Relaxed structures from a DFT study of interstitial N at the metastable form of the Σ5 (310)[001] symmetric tilt grain boundary in θ-CuAl2

They can include metastable forms and reference structures, such as a clean host or a free molecule. Learned potentials proposed many of the starting structures, and made any amorphous part.

A slab (Al112Cu56N), relaxed in r2SCAN with the first 24 atoms held:
169
Lattice="9.5995 0 0 -2.3999 9.4891 0 0 0 39.15" pbc="T T F"
Al 1.202 6.825 18.48
Al 6.001 6.825 18.48
Al 1.202 3.579 18.765
Al 6.001 3.579 18.765
Cu 0.028 1.049 19.015
Cu 2.376 1.049 19.015
Cu 4.827 1.049 19.015
Cu 7.175 1.049 19.015
Al -1.198 5.928 19.406
Al 3.602 5.928 19.406
Al 3.602 2.924 19.927
Al 8.401 2.924 19.927
Al -1.198 8.62 20.423
Al 3.602 8.62 20.423
Al 1.202 2.212 21.069
Al 6.001 2.212 21.069
Al 3.602 0.432 21.234
Al 8.401 0.432 21.234
Cu 0.023 4.559 21.152
Cu 2.381 4.559 21.152
Cu 4.822 4.559 21.152
Cu 7.181 4.559 21.152
Al 1.202 6.794 21.172
Al 6.001 6.794 21.172
Al -1.208 6.894 6.513
Al 3.591 6.895 6.513
Al 1.191 7.229 7.512
Al 5.99 7.229 7.512
Cu 2.392 5.013 7.65
Cu 7.191 5.013 7.65
Cu -0.008 5.013 7.653
Cu 4.791 5.013 7.653
Al 1.192 2.909 8.12
Al 5.991 2.909 8.12
Al -1.195 8.995 8.102
Al 3.604 8.995 8.102
Al 3.592 3.431 9.229
Al 8.392 3.43 9.228
Al -1.208 6.535 9.285
Al 3.592 6.535 9.286
Cu -0.002 1.213 9.483
Cu 2.392 1.216 9.485
Cu 4.797 1.213 9.484
Cu 7.192 1.216 9.485
Al 1.195 8.52 9.842
Al 5.995 8.521 9.842
Al 1.195 5.281 9.906
Al 5.994 5.281 9.906
Al 1.192 2.845 11.062
Al 5.992 2.845 11.062
Al -1.208 9.162 11.144
Al 3.592 9.162 11.144
Cu -0.006 6.917 11.445
Cu 2.394 6.916 11.448
Cu 4.794 6.917 11.446
Cu 7.194 6.916 11.447
Al 3.596 4.649 11.647
Al 8.396 4.649 11.645
Al 3.596 1.507 11.716
Al 8.396 1.508 11.714
Al 1.195 8.571 12.939
Al 5.994 8.573 12.938
Al 1.191 5.34 13.037
Al 5.991 5.34 13.036
Cu -0.005 3.111 13.311
Cu 2.39 3.113 13.309
Cu 4.795 3.111 13.312
Cu 7.19 3.113 13.308
Al 1.194 0.871 13.553
Al 5.994 0.871 13.553
Al -1.201 7.139 13.666
Al 3.599 7.14 13.666
Al 3.59 1.517 14.884
Al 8.389 1.518 14.885
Al 3.596 4.732 14.898
Al 8.396 4.731 14.897
Cu -0.009 8.787 15.167
Cu 2.403 8.787 15.167
Cu 4.791 8.789 15.166
Cu 7.202 8.787 15.166
Al 1.2 6.546 15.449
Al 5.999 6.546 15.448
Al 1.2 3.38 15.561
Al 6 3.38 15.56
Al 1.2 0.954 16.745
Al 6.001 0.956 16.745
Al -1.202 7.304 16.875
Al 3.599 7.306 16.877
Cu -0.004 5.031 17.146
Cu 2.408 5.032 17.149
Cu 4.795 5.032 17.146
Cu 7.208 5.031 17.148
Al 3.607 2.716 17.241
Al 8.405 2.716 17.242
Al 1.201 9.153 17.33
Al 6 9.152 17.329
Al 3.599 2.853 22.692
Al 8.402 2.854 22.684
Al -1.196 6.097 22.707
Al 3.604 6.1 22.706
Cu 0.002 8.315 22.798
Cu 2.403 8.316 22.796
Cu 4.802 8.318 22.797
Cu 7.202 8.318 22.793
Al 1.202 0.982 23.336
Al 5.997 0.982 23.335
Al 1.198 4.267 23.371
Al 5.998 4.263 23.367
Al 3.599 0.325 24.544
Al 8.399 0.329 24.542
Al 1.206 6.724 24.457
Al 6.004 6.724 24.454
Cu -0.003 2.593 24.874
Cu 2.399 2.594 24.884
Cu 4.797 2.594 24.886
Cu 7.202 2.592 24.862
Al -1.192 4.851 25.11
Al 3.596 4.852 25.113
Al -1.198 8.04 25.096
Al 3.601 8.047 25.099
Al 1.195 0.933 26.389
Al 6.003 0.938 26.395
Al 1.193 4.177 26.491
Al 6.018 4.196 26.46
Cu 0.004 6.426 26.73
Cu 2.403 6.434 26.711
Cu 4.804 6.438 26.709
Cu 7.211 6.437 26.704
Al 1.195 8.656 26.977
Al 6 8.666 26.984
Al 3.593 2.333 27.102
Al 8.394 2.34 27.093
Al 3.605 4.786 28.235
Al -1.184 4.777 28.267
Al -1.199 7.951 28.402
Al 3.607 7.958 28.376
Cu -0.001 0.708 28.624
Cu 2.39 0.695 28.615
Cu 4.803 0.694 28.627
Cu 7.184 0.711 28.633
Al 6.038 2.959 28.826
Al 1.198 2.947 28.896
Al 6.024 6.133 28.95
Al 1.214 6.118 28.969
Al 3.627 2.294 30.132
Al 1.197 8.553 30.143
Al 5.972 8.562 30.142
Al 8.397 2.268 30.191
Cu 4.821 4.492 30.425
Cu 2.428 4.512 30.501
Cu 7.236 4.516 30.495
Cu 0.04 4.468 30.566
Al -1.205 6.7 30.837
Al 3.611 6.748 30.802
Al 1.174 0.355 30.866
Al 5.949 0.442 30.944
Al 6.063 2.911 32.01
Al 1.238 6.132 32.013
Al 1.259 2.752 32.136
Al 5.952 6.007 32.12
Cu -0.014 8.239 32.366
Cu 7.159 8.214 32.363
Cu 2.353 8.337 32.392
Cu 4.787 8.252 32.361
Al 8.404 0.927 32.579
Al 8.44 3.686 32.653
Al 3.701 4.036 32.653
Al 3.425 0.957 32.786
N 2.738 2.592 33.237
